Relaxed crystal structures

Li2ThN2 (P-3m1), relaxed in HSE06+D3:
{"group": "P-3m1", "cell": {"a": 3.629, "c": 5.398}, "sites": [["Th", "1a", 0, 0, 0], ["N", "2d", "1/3", "2/3", 0.2316], ["Li", "2d", "1/3", "2/3", 0.5951]]}

ThNCl (P4/nmm), relaxed in HSE06+D3:
{"group": "P4/nmm", "origin": 2, "cell": {"a": 4.042, "c": 6.835}, "sites": [["Th", "2c", 0.25, 0.25, 0.1675], ["N", "2a", 0.75, 0.25, 0], ["Cl", "2c", 0.25, 0.25, 0.6201]]}

MgThN2 (R-3m), relaxed in HSE06+D3:
{"group": "R-3m", "cell": {"a": 3.541, "c": 15.596}, "sites": [["Th", "3a", 0, 0, 0], ["Mg", "3b", 0, 0, 0.5], ["N", "6c", 0, 0, 0.2502]]}

MgThN2 (P3m1), relaxed in HSE06+D3:
{"group": "P3m1", "cell": {"a": 3.624, "c": 5.493}, "sites": [["Th", "1a", 0, 0, 0], ["N", "1b", "1/3", "2/3", 0.181], ["Mg", "1b", "1/3", "2/3", 0.5448], ["N", "1c", "2/3", "1/3", 0.7292]]}

SrMg2N2 (P-3m1), relaxed in HSE06+D3:
{"group": "P-3m1", "cell": {"a": 3.554, "c": 6.234}, "sites": [["Sr", "1a", 0, 0, 0], ["N", "2d", "1/3", "2/3", 0.2788], ["Mg", "2d", "1/3", "2/3", 0.6312]]}

BeThN2 (R-3m), relaxed in r2SCAN:
{"group": "R-3m", "cell": {"a": 3.813, "c": 15.655}, "sites": [["Be", "3a", 0, 0, 0], ["Th", "3b", 0, 0, 0.5], ["N", "6c", 0, 0, 0.0974]]}

CaThN2 (I41/amd), relaxed in HSE06+D3:
{"group": "I4_1/amd", "origin": 1, "cell": {"a": 4.963, "c": 10.427}, "sites": [["Th", "4a", 0, 0, 0], ["Ca", "4b", 0, 0, 0.5], ["N", "8e", 0, 0, 0.2322]]}

CaThN2 (R-3m), relaxed in HSE06+D3:
{"group": "R-3m", "cell": {"a": 3.616, "c": 17.106}, "sites": [["Th", "3a", 0, 0, 0], ["Ca", "3b", 0, 0, 0.5], ["N", "6c", 0, 0, 0.2579]]}

Li2MgTh2N4 (R-3m), relaxed in HSE06+D3:
{"group": "R-3m", "cell": {"a": 3.584, "c": 31.779}, "sites": [["Mg", "3a", 0, 0, 0], ["Th", "6c", 0, 0, 0.4143], ["N", "6c", 0, 0, 0.2925], ["N", "6c", 0, 0, 0.1211], ["Li", "6c", 0, 0, 0.1831]]}

NaLiThN2 (P3m1), relaxed in r2SCAN:
{"group": "P3m1", "cell": {"a": 3.717, "c": 6.287}, "sites": [["Th", "1a", 0, 0, 0], ["N", "1b", "1/3", "2/3", 0.2135], ["N", "1c", "2/3", "1/3", 0.8136], ["Na", "1b", "1/3", "2/3", 0.6016], ["Li", "1c", "2/3", "1/3", 0.3394]]}

NaLiThN2 (P-3m1), relaxed in r2SCAN:
{"group": "P-3m1", "cell": {"a": 3.746, "c": 11.884}, "sites": [["Th", "2c", 0, 0, 0.2295], ["N", "2d", "1/3", "2/3", 0.8741], ["N", "2d", "1/3", "2/3", 0.3348], ["Na", "2d", "1/3", "2/3", 0.5656], ["Li", "2d", "1/3", "2/3", 0.0426]]}

NaLiThN2 (P-3m1), relaxed in HSE06+D3:
{"group": "P-3m1", "cell": {"a": 3.691, "c": 11.544}, "sites": [["Th", "2c", 0, 0, 0.2309], ["N", "2d", "1/3", "2/3", 0.8745], ["N", "2d", "1/3", "2/3", 0.3383], ["Na", "2d", "1/3", "2/3", 0.5612], ["Li", "2d", "1/3", "2/3", 0.0436]]}
